Relaxed structures from a DFT study of these cases:
- (2,4-dimethylpentadienyl)(ethylcyclopentadienyl)ruthenium adsorbed on a full inhibitor layer of acetylacetone (enol) (bound by Hacac + NH2* → C5H7O2* + NH3; 3.4 per nm²) on amorphous Si3N4 with 4.3 NH2 and 4.3 NH per nm²
- the reaction N-H* + Ru(EtCp)(dmpd) → N-Ru(EtCp)* + Hdmpd (Ru(EtCp)(dmpd) = (2,4-dimethylpentadienyl)(ethylcyclopentadienyl)ruthenium) at a full inhibitor layer of acetylacetone (enol) (bound by Hacac + NH2* → C5H7O2* + NH3; 3.4 per nm²) on amorphous Si3N4 with 4.3 NH2 and 4.3 NH per nm²
- the reaction [C5H7O2]* + Ru(EtCp)(dmpd) → dmpd* + [C5H7O2]Ru(EtCp) (Ru(EtCp)(dmpd) = (2,4-dimethylpentadienyl)(ethylcyclopentadienyl)ruthenium) at a full inhibitor layer of acetylacetone (enol) (bound by Hacac + NH2* → C5H7O2* + NH3; 3.4 per nm²) on amorphous Si3N4 with 4.3 NH2 and 4.3 NH per nm²
- the reaction N-H* + Ru(EtCp)(dmpd) → N-Ru(dmpd)* + EtCpH (Ru(EtCp)(dmpd) = (2,4-dimethylpentadienyl)(ethylcyclopentadienyl)ruthenium) at a full inhibitor layer of acetylacetone (enol) (bound by Hacac + NH2* → C5H7O2* + NH3; 3.4 per nm²) on amorphous Si3N4 with 4.3 NH2 and 4.3 NH per nm²
- (2,4-dimethylpentadienyl)(ethylcyclopentadienyl)ruthenium adsorbed on a full inhibitor layer of acetylacetone (enol) (bound by Hacac + NH2* → C5H7O2* + NH3; 3.4 per nm²), less one molecule per cell, on amorphous Si3N4 with 4.3 NH2 and 4.3 NH per nm²
- the reaction N-H* + Ru(EtCp)(dmpd) → N-Ru(EtCp)* + Hdmpd (Ru(EtCp)(dmpd) = (2,4-dimethylpentadienyl)(ethylcyclopentadienyl)ruthenium) at a full inhibitor layer of acetylacetone (enol) (bound by Hacac + NH2* → C5H7O2* + NH3; 3.4 per nm²), less one molecule per cell, on amorphous Si3N4 with 4.3 NH2 and 4.3 NH per nm²
- the reaction N-H* + Ru(EtCp)(dmpd) → N-Ru(dmpd)* + EtCpH (Ru(EtCp)(dmpd) = (2,4-dimethylpentadienyl)(ethylcyclopentadienyl)ruthenium) at a full inhibitor layer of acetylacetone (enol) (bound by Hacac + NH2* → C5H7O2* + NH3; 3.4 per nm²), less one molecule per cell, on amorphous Si3N4 with 4.3 NH2 and 4.3 NH per nm²
- the reaction [C5H7O2]* + Ru(EtCp)(dmpd) → dmpd* + [C5H7O2]Ru(EtCp) (Ru(EtCp)(dmpd) = (2,4-dimethylpentadienyl)(ethylcyclopentadienyl)ruthenium) at a full inhibitor layer of acetylacetone (enol) (bound by Hacac + NH2* → C5H7O2* + NH3; 3.4 per nm²), less one molecule per cell, on amorphous Si3N4 with 4.3 NH2 and 4.3 NH per nm²

They can include metastable forms and reference structures, such as a clean host or a free molecule. Learned potentials proposed many of the starting structures, and made any amorphous part.

A slab (C29H63N43O6RuSi31), relaxed in r2SCAN+rVV10 with the first 39 atoms held:
173
Lattice="10.7284 0 0 0.5929 10.8538 0 0 0 30" pbc="T T F"
H 2.188 4.547 6
H 5.754 2.33 6.18
H 10.494 4.261 6.169
H 3.997 7.335 6.398
H 6.981 8.052 6.418
H 3.483 2.948 6.589
H 6.258 10.457 6.727
H 5.228 4.859 6.786
Si 1.007 4.577 6.898
H 1.956 8.568 7.009
H 10.335 1.802 7.178
N 3.734 6.919 7.282
Si 5.192 1.868 7.478
N 3.711 2.662 7.536
N 8.811 6.255 7.483
H 2.967 10.382 7.474
N 5.474 0.144 7.553
H 8.732 0.884 7.606
H 11.187 8.916 7.608
N 0.959 6.191 7.706
Si 7.428 7.49 7.714
N 8.138 0.096 7.828
Si 4.791 5.75 7.882
Si 2.231 7.385 7.867
N 10.335 8.554 8.019
N 1.193 3.546 8.275
Si 10.277 6.88 8.401
N 3.258 10.443 8.433
Si 10.619 2.415 8.501
N 6.178 6.616 8.522
Si 6.697 0.455 8.707
N 6.376 2.136 8.839
Si 2.889 3.427 8.774
Si 9.291 9.658 8.783
Si 8.696 4.95 8.914
N 7.897 8.588 8.904
N 9.094 3.269 8.985
N 3.942 4.813 9.137
N 2.371 7.853 9.543
N 0.547 1.139 9.548
Si 2.266 0.795 9.615
Si 3.49 9.26 9.63
Si 7.498 3.025 9.845
N 9.783 5.976 9.789
N 7.275 4.739 9.893
N 3.064 2.272 10.012
N 4.985 8.622 9.998
Si 6.641 8.923 10.037
Si 6.427 6.197 10.217
N 7.104 10.534 10.337
N 9.648 10.543 10.298
Si 3.937 5.085 10.829
N 3.432 10.56 10.806
Si 10.529 0.273 10.879
Si 1.973 7.072 11.103
N 7.034 7.592 11.103
N 5.017 6.282 11.249
N 2.316 5.342 11.312
Si 10.023 5.767 11.446
N 7.791 2.454 11.462
Si 8.434 10.357 11.5
Si 3.657 2.446 11.635
N 4.641 3.784 11.61
Si 4.723 7.947 11.62
N 0.978 9.691 11.59
N 0.389 7.057 11.738
N 10.508 4.126 11.792
N 3.049 7.996 12.135
N 4.739 1.266 12.241
N 10.489 1.368 12.243
Si 9.428 2.778 12.29
Si 1.419 4.237 12.33
N 8.985 8.873 12.31
Si 4.383 10.707 12.262
Si 10.654 8.581 12.402
H 5.13 3.978 12.483
N 8.705 6.029 12.525
Si 7.957 7.538 12.515
Si 6.462 1.752 12.558
N 2.208 2.711 12.612
N 5.263 9.28 12.588
Si 2.149 9.366 12.826
N 7.386 0.366 12.899
Si 1.255 1.372 13.205
N 2.937 10.839 13.31
H 8.901 5.619 13.432
H 5.827 9.285 13.429
H 3.73 6.018 13.739
H 7.791 10.646 13.716
N 6.213 2.853 13.841
N 9.08 3.168 13.933
O 1.201 4.922 13.854
N 0.877 8.796 13.851
O 7.176 7.825 13.955
H 6.263 5.309 14.106
H 7.074 3.247 14.214
H 3.762 4.361 14.347
H 9.713 3.842 14.354
H 9.028 2.363 14.542
H 1.005 8.066 14.539
H 5.621 2.497 14.581
C 3.448 5.381 14.584
O 0.655 1.571 14.743
C 1.979 5.459 14.781
C 6.673 5.74 15.023
C 6.571 7.213 14.974
H 10.305 10.562 15.019
H 7.722 5.445 15.074
O 6.216 10.173 15.178
H 3.286 1.694 15.355
O 9.859 5.888 15.352
H 3.974 5.73 15.468
H 8.703 0.963 15.739
H 2.47 3.19 15.833
C 9.188 0.001 15.928
C 1.251 1.465 15.944
H 6.161 5.319 15.887
C 1.435 6.091 15.86
C 5.872 7.932 15.896
C 5.633 9.362 15.905
C 2.577 2.129 16.068
C 10.753 6.346 16.072
H 3.613 9.889 16.232
H 9 10.134 16.171
H 2.13 6.504 16.581
H 6.874 1.593 16.723
H 5.321 2.516 16.656
H 5.394 7.35 16.674
C 4.537 9.843 16.82
C 0.66 0.85 16.996
C 10.118 0.141 17.102
H 2.979 2.033 17.074
H 8.431 5.22 17.134
H 4.493 4.041 17.204
C 10.418 7.25 17.228
H 9.382 7.577 17.17
H 4.758 10.852 17.163
C 6.117 2.135 17.282
H 11.075 8.121 17.262
H 4.363 9.178 17.667
H 9.371 2.789 17.84
H 1.212 0.871 17.929
C 8.36 4.772 18.111
C 4.841 4.426 18.153
H 4.71 5.504 18.248
H 10.562 6.706 18.166
O 10.398 10.514 18.191
C 8.884 3.497 18.497
H 7.448 0.181 18.583
C 5.822 1.593 18.574
H 6.449 10.307 18.74
Ru 6.706 3.552 18.791
C 6.464 0.314 19.037
C 7.81 5.368 19.293
H 7.339 6.339 19.349
C 4.637 3.702 19.372
C 5.03 2.334 19.502
C 8.68 3.307 19.895
H 6.58 0.282 20.121
H 9.095 1.234 20.058
C 8.005 4.469 20.38
H 4.93 1.904 20.495
H 3.043 4.412 20.621
C 4.138 4.412 20.602
H 4.461 5.455 20.595
C 9.139 2.125 20.689
H 10.203 2.262 20.921
H 7.689 4.635 21.398
H 4.495 3.944 21.521
H 7.296 1.833 21.787
C 8.367 1.908 21.984
H 8.691 0.992 22.478
H 8.518 2.733 22.683

A slab (C29H63N43O6RuSi31), relaxed in r2SCAN+rVV10 with the first 39 atoms held:
173
Lattice="10.7284 0 0 0.5929 10.8538 0 0 0 30" pbc="T T F"
H 2.188 4.547 6
H 5.754 2.33 6.18
H 10.494 4.261 6.169
H 3.997 7.335 6.398
H 6.981 8.052 6.417
H 3.483 2.948 6.589
H 6.258 10.457 6.727
H 5.228 4.859 6.786
Si 1.007 4.577 6.898
H 1.956 8.568 7.009
H 10.335 1.802 7.178
N 3.734 6.919 7.282
Si 5.192 1.868 7.478
N 3.711 2.662 7.536
N 8.811 6.255 7.483
H 2.967 10.382 7.474
N 5.474 0.144 7.553
H 8.732 0.884 7.606
H 11.187 8.916 7.608
N 0.959 6.191 7.706
Si 7.428 7.49 7.714
N 8.138 0.096 7.828
Si 4.791 5.75 7.882
Si 2.231 7.385 7.867
N 10.335 8.554 8.019
N 1.193 3.546 8.275
Si 10.277 6.88 8.401
N 3.258 10.443 8.433
Si 10.619 2.415 8.501
N 6.178 6.616 8.522
Si 6.697 0.455 8.707
N 6.376 2.136 8.839
Si 2.889 3.427 8.774
Si 9.291 9.658 8.783
Si 8.696 4.95 8.914
N 7.897 8.588 8.904
N 9.094 3.269 8.985
N 3.942 4.813 9.137
N 2.371 7.853 9.543
N 0.548 1.139 9.547
Si 2.266 0.796 9.615
Si 3.491 9.26 9.631
Si 7.498 3.025 9.846
N 9.782 5.977 9.789
N 7.274 4.739 9.893
N 3.064 2.272 10.013
N 4.985 8.622 10.001
Si 6.642 8.922 10.038
Si 6.426 6.196 10.216
N 7.104 10.534 10.336
N 9.648 10.546 10.297
Si 3.937 5.085 10.829
N 3.434 10.561 10.805
Si 10.53 0.274 10.878
Si 1.973 7.072 11.103
N 7.038 7.588 11.099
N 5.017 6.282 11.25
N 2.316 5.341 11.312
Si 10.024 5.768 11.445
N 7.79 2.455 11.464
Si 8.434 10.359 11.498
Si 3.658 2.445 11.636
N 4.641 3.785 11.612
Si 4.72 7.947 11.623
N 0.98 9.692 11.586
N 0.39 7.058 11.739
N 10.507 4.124 11.786
N 3.048 7.995 12.137
N 4.739 1.266 12.242
N 10.489 1.367 12.242
Si 9.427 2.778 12.289
Si 1.417 4.234 12.328
N 8.986 8.875 12.306
Si 4.384 10.707 12.261
Si 10.655 8.584 12.401
H 5.126 3.98 12.486
N 8.71 6.031 12.53
Si 7.96 7.539 12.51
Si 6.462 1.751 12.563
N 2.208 2.71 12.613
N 5.267 9.28 12.588
Si 2.148 9.368 12.826
N 7.387 0.365 12.898
Si 1.255 1.37 13.205
N 2.939 10.839 13.309
H 8.931 5.651 13.446
H 5.803 9.28 13.449
H 3.726 5.98 13.718
H 7.789 10.641 13.712
N 6.215 2.843 13.854
N 9.084 3.162 13.936
O 1.192 4.915 13.853
N 0.874 8.804 13.851
H 6.308 5.314 14.032
O 7.179 7.826 13.951
H 7.077 3.229 14.232
H 9.71 3.853 14.342
H 3.756 4.335 14.357
H 9.084 2.35 14.539
H 1.004 8.076 14.54
H 5.615 2.491 14.59
C 3.445 5.36 14.576
O 0.645 1.566 14.739
C 1.977 5.449 14.777
C 6.671 5.722 14.978
C 6.577 7.197 14.958
H 10.24 10.674 14.99
H 7.717 5.422 15.078
O 6.206 10.15 15.186
H 3.274 1.549 15.412
O 9.856 5.942 15.354
H 3.975 5.726 15.451
H 8.557 0.998 15.735
H 2.527 3.102 15.813
H 6.119 5.283 15.806
C 1.442 6.098 15.85
C 9.103 0.064 15.901
C 5.896 7.903 15.905
C 1.216 1.446 15.952
C 10.769 6.406 16.045
C 5.678 9.336 15.952
C 2.57 2.046 16.09
H 8.948 10.154 16.119
H 3.704 9.89 16.48
H 2.145 6.511 16.563
H 5.206 2.468 16.73
H 5.433 7.311 16.684
H 6.767 1.565 16.862
C 0.576 0.878 17.002
H 9.043 3.729 16.974
H 9.488 7.839 16.997
C 4.681 9.819 16.973
C 10 0.23 17.098
H 2.941 1.965 17.109
H 4.376 4.047 17.119
C 10.469 7.391 17.146
H 0.496 8.175 17.214
H 4.954 10.819 17.308
C 6.021 2.166 17.375
H 7.851 6.099 17.351
H 4.579 9.144 17.823
H 1.108 0.9 17.946
C 8.694 4.115 17.921
C 4.743 4.546 18.006
H 4.59 5.625 17.978
C 8.049 5.364 18.116
H 10.462 6.861 18.104
O 10.225 10.668 18.196
C 5.782 1.796 18.734
Ru 6.644 3.772 18.686
H 7.38 0.352 18.815
C 8.776 3.454 19.185
C 6.454 0.593 19.34
C 4.586 3.974 19.307
H 6.393 10.57 19.266
H 9.208 2.478 19.357
H 8.618 8.174 19.427
C 7.727 5.505 19.507
H 6.351 7.125 19.506
C 5.018 2.643 19.595
C 7.151 6.729 20.144
C 8.184 4.313 20.162
H 4.329 5.862 20.293
H 6.686 0.748 20.395
C 8.199 7.821 20.371
H 2.993 4.739 20.516
C 4.084 4.811 20.451
H 4.96 2.338 20.636
H 7.761 8.682 20.879
H 9.022 7.448 20.984
H 6.685 6.456 21.095
H 8.113 4.114 21.221
H 4.503 4.496 21.408

A slab (C15H43N43O6Si31), relaxed in r2SCAN+rVV10 with the first 39 atoms held:
138
Lattice="10.7284 0 0 0.5929 10.8538 0 0 0 27.5" pbc="T T F"
H 2.188 4.547 6
H 5.754 2.33 6.18
H 10.494 4.261 6.169
H 3.997 7.335 6.398
H 6.981 8.052 6.417
H 3.483 2.948 6.589
H 6.258 10.457 6.727
H 5.228 4.859 6.786
Si 1.007 4.577 6.898
H 1.956 8.568 7.009
H 10.335 1.802 7.178
N 3.734 6.919 7.282
Si 5.192 1.868 7.478
N 3.711 2.662 7.536
N 8.811 6.255 7.483
H 2.967 10.382 7.474
N 5.474 0.144 7.553
H 8.732 0.884 7.605
H 11.187 8.916 7.608
N 0.959 6.191 7.706
Si 7.428 7.49 7.714
N 8.138 0.096 7.828
Si 4.791 5.75 7.882
Si 2.231 7.385 7.867
N 10.335 8.554 8.019
N 1.193 3.546 8.275
Si 10.277 6.88 8.401
N 3.258 10.443 8.433
Si 10.619 2.415 8.501
N 6.178 6.616 8.522
Si 6.697 0.455 8.707
N 6.376 2.136 8.839
Si 2.889 3.427 8.774
Si 9.291 9.658 8.783
Si 8.696 4.95 8.914
N 7.897 8.588 8.904
N 9.094 3.269 8.985
N 3.942 4.813 9.137
N 2.371 7.853 9.543
N 0.548 1.138 9.549
Si 2.267 0.796 9.614
Si 3.491 9.26 9.631
Si 7.498 3.025 9.843
N 9.781 5.976 9.792
N 7.274 4.739 9.893
N 3.068 2.27 10.008
N 4.986 8.624 10.005
Si 6.643 8.921 10.039
Si 6.425 6.196 10.217
N 7.106 10.533 10.337
N 9.652 10.54 10.299
Si 3.935 5.09 10.829
N 3.433 10.561 10.803
Si 10.535 0.266 10.881
Si 1.969 7.076 11.105
N 7.041 7.587 11.1
N 2.314 5.346 11.313
N 5.016 6.285 11.251
N 7.791 2.453 11.457
Si 10.018 5.765 11.45
Si 8.436 10.359 11.499
Si 3.661 2.45 11.63
N 4.645 3.789 11.607
Si 4.719 7.949 11.626
N 0.979 9.684 11.596
N 0.385 7.056 11.742
N 10.501 4.122 11.796
N 3.046 7.998 12.139
N 4.739 1.267 12.238
N 10.497 1.362 12.246
Si 9.427 2.768 12.291
Si 1.416 4.24 12.332
N 8.982 8.875 12.315
Si 4.382 10.707 12.257
Si 10.651 8.58 12.41
H 5.128 3.983 12.482
N 8.708 6.031 12.543
Si 7.955 7.538 12.515
Si 6.462 1.755 12.553
N 2.214 2.719 12.601
N 5.266 9.282 12.593
Si 2.145 9.365 12.84
N 7.393 0.373 12.896
Si 1.267 1.38 13.198
N 2.939 10.841 13.304
H 8.931 5.643 13.458
H 5.793 9.29 13.46
H 7.785 10.649 13.706
N 6.212 2.861 13.837
H 3.597 6.165 13.776
N 9.065 3.099 13.938
O 1.18 4.915 13.853
N 0.869 8.799 13.86
O 7.166 7.823 13.952
H 6.283 5.34 14.111
H 7.089 3.229 14.203
H 9.649 3.801 14.384
H 3.774 4.519 14.389
H 9.042 2.275 14.525
H 5.616 2.506 14.575
C 3.375 5.51 14.624
H 0.964 8.109 14.595
O 0.738 1.621 14.753
C 1.904 5.452 14.821
H 9.601 0.041 14.876
C 6.587 7.244 14.998
C 6.63 5.767 15.053
H 3.409 1.732 15.242
H 7.664 5.443 15.203
O 6.339 10.21 15.16
O 9.761 5.605 15.379
H 3.869 5.907 15.507
C 1.42 1.345 15.887
H 2.564 3.131 15.92
H 6.025 5.379 15.87
C 9.895 10.835 15.921
C 2.722 2.056 16.032
C 1.306 5.925 15.951
C 6.01 8 15.975
C 5.946 9.444 16.046
H 9.131 10.068 16.042
H 8.885 0.951 16.212
C 10.61 5.936 16.215
H 1.955 6.322 16.722
C 0.945 0.496 16.822
H 5.586 7.453 16.807
C 11.065 10.515 16.812
H 3.177 1.859 17
H 4.222 9.993 17.155
C 5.309 10.011 17.289
H 5.031 0.191 17.422
C 10.184 6.408 17.575
O 11.008 9.57 17.594
H 1.572 0.335 17.691
H 9.125 6.207 17.722
H 10.363 7.486 17.653
H 5.541 9.425 18.178
H 10.773 5.929 18.359

A slab (C15H43N43O6Si31), relaxed in r2SCAN+rVV10 with the first 39 atoms held:
138
Lattice="10.7284 0 0 0.5929 10.8538 0 0 0 27.5" pbc="T T F"
H 2.188 4.547 6
H 5.754 2.33 6.18
H 10.494 4.261 6.169
H 3.997 7.335 6.398
H 6.981 8.052 6.417
H 3.483 2.948 6.589
H 6.258 10.457 6.727
H 5.228 4.859 6.786
Si 1.007 4.577 6.898
H 1.956 8.568 7.009
H 10.335 1.802 7.178
N 3.734 6.919 7.282
Si 5.192 1.868 7.478
N 3.711 2.662 7.536
N 8.811 6.255 7.483
H 2.967 10.382 7.474
N 5.474 0.144 7.553
H 8.732 0.884 7.605
H 11.187 8.916 7.608
N 0.959 6.191 7.706
Si 7.428 7.49 7.714
N 8.138 0.096 7.828
Si 4.791 5.75 7.882
Si 2.231 7.385 7.867
N 10.335 8.554 8.019
N 1.193 3.546 8.275
Si 10.277 6.88 8.401
N 3.258 10.443 8.433
Si 10.619 2.415 8.501
N 6.178 6.616 8.522
Si 6.697 0.455 8.707
N 6.376 2.136 8.839
Si 2.889 3.427 8.774
Si 9.291 9.658 8.783
Si 8.696 4.95 8.914
N 7.897 8.588 8.904
N 9.094 3.269 8.985
N 3.942 4.813 9.137
N 2.371 7.853 9.543
N 0.548 1.138 9.549
Si 2.267 0.796 9.614
Si 3.491 9.26 9.631
Si 7.498 3.025 9.843
N 9.781 5.977 9.792
N 7.275 4.739 9.894
N 3.068 2.27 10.008
N 4.986 8.624 10.005
Si 6.643 8.922 10.039
Si 6.425 6.196 10.217
N 7.106 10.533 10.337
N 9.651 10.541 10.299
Si 3.935 5.089 10.829
N 3.433 10.561 10.803
Si 10.535 0.267 10.881
Si 1.97 7.076 11.104
N 7.04 7.587 11.1
N 2.314 5.345 11.313
N 5.016 6.285 11.251
Si 10.019 5.765 11.45
N 7.791 2.453 11.457
Si 8.435 10.359 11.499
Si 3.661 2.449 11.63
N 4.645 3.789 11.608
Si 4.72 7.949 11.626
N 0.979 9.685 11.595
N 0.386 7.056 11.742
N 10.501 4.122 11.795
N 3.047 7.998 12.139
N 4.739 1.267 12.239
N 10.497 1.362 12.246
Si 9.427 2.768 12.292
Si 1.416 4.239 12.331
N 8.983 8.875 12.314
Si 4.382 10.707 12.257
Si 10.652 8.58 12.409
H 5.129 3.983 12.482
N 8.709 6.032 12.544
Si 7.956 7.538 12.514
Si 6.462 1.754 12.554
N 2.214 2.718 12.6
N 5.265 9.282 12.594
Si 2.146 9.365 12.839
N 7.393 0.372 12.896
Si 1.267 1.38 13.198
N 2.939 10.841 13.305
H 8.93 5.643 13.458
H 5.796 9.29 13.459
H 7.785 10.648 13.707
N 6.213 2.861 13.838
H 3.598 6.164 13.761
N 9.066 3.101 13.939
O 1.181 4.912 13.854
N 0.87 8.799 13.86
O 7.168 7.823 13.953
H 6.289 5.334 14.115
H 7.091 3.225 14.204
H 9.647 3.807 14.382
H 3.779 4.519 14.378
H 9.052 2.278 14.527
H 5.617 2.506 14.575
C 3.38 5.511 14.612
H 0.966 8.106 14.591
O 0.736 1.621 14.753
C 1.91 5.451 14.816
H 9.599 0.037 14.874
C 6.587 7.243 14.997
C 6.637 5.766 15.055
H 3.405 1.729 15.249
H 7.673 5.448 15.203
O 6.339 10.208 15.161
O 9.769 5.599 15.395
H 3.877 5.91 15.491
C 1.414 1.347 15.89
H 2.561 3.13 15.925
H 6.037 5.378 15.875
C 1.318 5.928 15.948
C 9.886 10.841 15.918
C 2.717 2.055 16.037
C 6.001 7.997 15.969
C 5.93 9.441 16.038
H 9.119 10.078 16.043
H 8.875 0.961 16.196
C 10.624 5.936 16.222
H 1.973 6.327 16.713
C 0.933 0.504 16.827
H 5.572 7.449 16.798
C 11.049 10.529 16.821
H 3.169 1.856 17.006
H 4.185 10.057 17.071
C 5.263 10.009 17.265
H 5.031 0.166 17.443
C 10.209 6.417 17.583
H 10.364 7.5 17.644
O 10.983 9.595 17.615
H 1.556 0.345 17.7
H 9.157 6.195 17.75
H 5.414 9.39 18.149
H 10.822 5.964 18.364

A slab (C15H43N43O6Si31), relaxed in r2SCAN+rVV10 with the first 39 atoms held:
138
Lattice="10.7284 0 0 0.5929 10.8538 0 0 0 27.5" pbc="T T F"
H 2.188 4.547 6
H 5.754 2.33 6.18
H 10.494 4.261 6.169
H 3.997 7.335 6.398
H 6.981 8.052 6.417
H 3.483 2.948 6.589
H 6.258 10.457 6.727
H 5.228 4.859 6.786
Si 1.007 4.577 6.898
H 1.956 8.568 7.009
H 10.335 1.802 7.178
N 3.734 6.919 7.282
Si 5.192 1.868 7.478
N 3.711 2.662 7.536
N 8.811 6.255 7.483
H 2.967 10.382 7.474
N 5.474 0.144 7.553
H 8.732 0.884 7.605
H 11.187 8.916 7.608
N 0.959 6.191 7.706
Si 7.428 7.49 7.714
N 8.138 0.096 7.828
Si 4.791 5.75 7.882
Si 2.231 7.385 7.867
N 10.335 8.554 8.019
N 1.193 3.546 8.275
Si 10.277 6.88 8.401
N 3.258 10.443 8.433
Si 10.619 2.415 8.501
N 6.178 6.616 8.522
Si 6.697 0.455 8.707
N 6.376 2.136 8.839
Si 2.889 3.427 8.774
Si 9.291 9.658 8.783
Si 8.696 4.95 8.914
N 7.897 8.588 8.904
N 9.094 3.269 8.985
N 3.942 4.813 9.137
N 2.371 7.853 9.543
Si 2.257 0.797 9.61
N 0.536 1.132 9.556
Si 3.485 9.263 9.632
Si 7.501 3.026 9.841
N 9.794 5.966 9.79
N 7.275 4.738 9.894
N 3.065 2.266 10.002
N 4.986 8.641 10.011
Si 6.645 8.918 10.039
Si 6.426 6.198 10.215
N 7.106 10.53 10.346
N 9.652 10.51 10.321
Si 3.932 5.097 10.825
N 3.423 10.567 10.799
Si 10.535 0.257 10.901
Si 1.961 7.077 11.109
N 7.052 7.585 11.088
N 5.013 6.294 11.238
N 2.312 5.347 11.315
N 7.802 2.45 11.454
Si 10.022 5.76 11.456
Si 8.427 10.34 11.516
Si 3.666 2.449 11.617
N 4.651 3.787 11.58
Si 4.7 7.954 11.622
N 0.972 9.683 11.638
N 11.102 7.062 11.743
N 10.517 4.123 11.811
N 3.036 7.993 12.141
N 4.747 1.268 12.235
Si 4.39 10.698 12.241
N 10.507 1.363 12.263
Si 9.444 2.77 12.296
H 5.155 3.993 12.44
Si 1.431 4.24 12.35
Si 10.645 8.572 12.442
N 8.957 8.864 12.387
Si 6.464 1.775 12.544
N 8.718 6.034 12.539
Si 7.915 7.516 12.53
N 2.228 2.711 12.593
N 5.29 9.277 12.599
N 7.4 0.393 12.906
Si 2.153 9.349 12.876
Si 1.288 1.374 13.206
H 8.565 5.332 13.255
N 2.959 10.83 13.303
H 5.22 9.031 13.593
H 7.819 10.663 13.713
N 6.214 2.907 13.803
H 3.706 6.08 13.757
N 9.053 3.183 13.912
O 1.241 4.882 13.895
O 6.957 7.566 13.914
N 0.872 8.781 13.891
H 3.846 4.347 14.091
H 7.026 3.391 14.168
H 9.736 3.731 14.438
H 8.771 2.406 14.496
H 5.518 2.704 14.504
C 3.533 5.307 14.509
H 0.995 8.098 14.628
O 0.81 1.621 14.779
H 9.477 0.101 14.915
C 2.09 5.237 14.859
O 4.323 8.265 14.997
H 9.302 8.459 14.986
H 3.478 1.632 15.113
H 9.148 6.715 15.208
C 7.302 7.774 15.192
H 4.143 5.531 15.381
C 8.747 7.682 15.52
C 1.529 1.219 15.857
C 9.327 0.206 15.992
C 2.872 1.85 15.998
O 10.114 4.812 16.027
H 2.755 2.936 16.065
C 1.649 5.521 16.114
C 4.946 8.202 16.059
H 9.246 1.273 16.211
C 6.382 8.043 16.164
H 9.01 10.541 16.295
C 0.303 5.367 16.632
H 8.934 7.82 16.581
C 1.051 0.321 16.741
C 11.092 10.472 16.736
H 2.397 5.884 16.807
H 3.389 1.487 16.884
H 6.793 8.124 17.162
H 3.137 8.456 17.186
C 4.198 8.294 17.367
O 10.965 9.439 17.388
H 1.715 0.024 17.544
H 4.343 7.378 17.948
C 10.804 5.936 18.01
H 10.972 7.018 17.997
H 4.598 9.108 17.977
H 9.788 5.723 18.337
H 0.788 5.511 18.722

A slab (C15H43N43O6Si31), relaxed in r2SCAN+rVV10 with the first 39 atoms held:
138
Lattice="10.7284 0 0 0.5929 10.8538 0 0 0 27.5" pbc="T T F"
H 2.188 4.547 6
H 5.754 2.33 6.18
H 10.494 4.261 6.169
H 3.997 7.335 6.398
H 6.981 8.052 6.417
H 3.483 2.948 6.589
H 6.258 10.457 6.727
H 5.228 4.859 6.786
Si 1.007 4.577 6.898
H 1.956 8.568 7.009
H 10.335 1.802 7.178
N 3.734 6.919 7.282
Si 5.192 1.868 7.478
N 3.711 2.662 7.536
N 8.811 6.255 7.483
H 2.967 10.382 7.474
N 5.474 0.144 7.553
H 8.732 0.884 7.605
H 11.187 8.916 7.608
N 0.959 6.191 7.706
Si 7.428 7.49 7.714
N 8.138 0.096 7.828
Si 4.791 5.75 7.882
Si 2.231 7.385 7.867
N 10.335 8.554 8.019
N 1.193 3.546 8.275
Si 10.277 6.88 8.401
N 3.258 10.443 8.433
Si 10.619 2.415 8.501
N 6.178 6.616 8.522
Si 6.697 0.455 8.707
N 6.376 2.136 8.839
Si 2.889 3.427 8.774
Si 9.291 9.658 8.783
Si 8.696 4.95 8.914
N 7.897 8.588 8.904
N 9.094 3.269 8.985
N 3.942 4.813 9.137
N 2.371 7.853 9.543
Si 2.258 0.797 9.61
N 0.537 1.133 9.556
Si 3.486 9.263 9.632
Si 7.501 3.026 9.841
N 9.794 5.966 9.79
N 7.275 4.738 9.895
N 3.066 2.267 10.002
N 4.986 8.641 10.011
Si 6.645 8.918 10.039
Si 6.426 6.198 10.214
N 7.107 10.531 10.347
N 9.652 10.509 10.32
Si 3.931 5.098 10.825
N 3.425 10.568 10.798
Si 10.535 0.256 10.9
Si 1.961 7.077 11.109
N 7.052 7.585 11.088
N 5.012 6.294 11.237
N 2.311 5.347 11.315
N 7.802 2.448 11.454
Si 10.022 5.76 11.456
Si 8.428 10.341 11.516
Si 3.667 2.45 11.617
N 4.651 3.789 11.582
Si 4.701 7.954 11.621
N 0.972 9.682 11.638
N 11.102 7.062 11.743
N 10.516 4.123 11.811
N 3.037 7.992 12.141
N 4.747 1.269 12.237
Si 4.39 10.699 12.24
N 10.508 1.362 12.261
Si 9.444 2.769 12.296
H 5.157 3.997 12.44
Si 1.43 4.24 12.35
Si 10.645 8.571 12.441
N 8.957 8.864 12.386
Si 6.466 1.773 12.545
N 8.719 6.036 12.541
Si 7.915 7.517 12.529
N 2.227 2.712 12.594
N 5.29 9.278 12.598
N 7.401 0.392 12.907
Si 2.153 9.349 12.874
Si 1.288 1.374 13.204
H 8.554 5.329 13.249
N 2.958 10.829 13.302
H 5.221 9.033 13.593
H 3.703 6.08 13.746
H 7.821 10.663 13.714
N 6.215 2.898 13.809
N 9.055 3.178 13.913
O 1.241 4.885 13.895
O 6.959 7.569 13.915
N 0.872 8.78 13.891
H 3.845 4.35 14.086
H 7.027 3.371 14.19
H 9.734 3.737 14.432
H 8.789 2.399 14.501
H 5.501 2.707 14.495
C 3.533 5.311 14.502
H 0.995 8.091 14.623
O 0.803 1.615 14.777
H 9.472 0.118 14.918
C 2.092 5.24 14.856
O 4.329 8.271 15
H 9.308 8.454 14.975
H 3.474 1.592 15.118
H 9.148 6.713 15.219
C 7.306 7.779 15.192
H 4.147 5.54 15.371
C 8.751 7.686 15.519
C 1.517 1.218 15.859
C 9.31 0.211 15.995
C 2.867 1.837 15.995
H 2.766 2.925 16.04
O 10.117 4.821 16.029
C 1.654 5.526 16.113
C 4.952 8.211 16.061
H 9.216 1.275 16.223
C 6.387 8.049 16.166
H 8.995 10.534 16.282
C 0.31 5.372 16.633
H 8.938 7.836 16.579
C 1.033 0.329 16.749
C 11.073 10.482 16.746
H 2.405 5.887 16.804
H 3.376 1.485 16.89
H 6.8 8.131 17.163
H 3.147 8.482 17.189
C 4.206 8.312 17.371
O 10.944 9.454 17.405
H 1.695 0.034 17.554
C 10.812 5.942 18.012
H 10.935 7.03 17.982
H 4.343 7.398 17.955
H 4.614 9.126 17.976
H 9.812 5.693 18.359
H 0.827 5.559 18.715
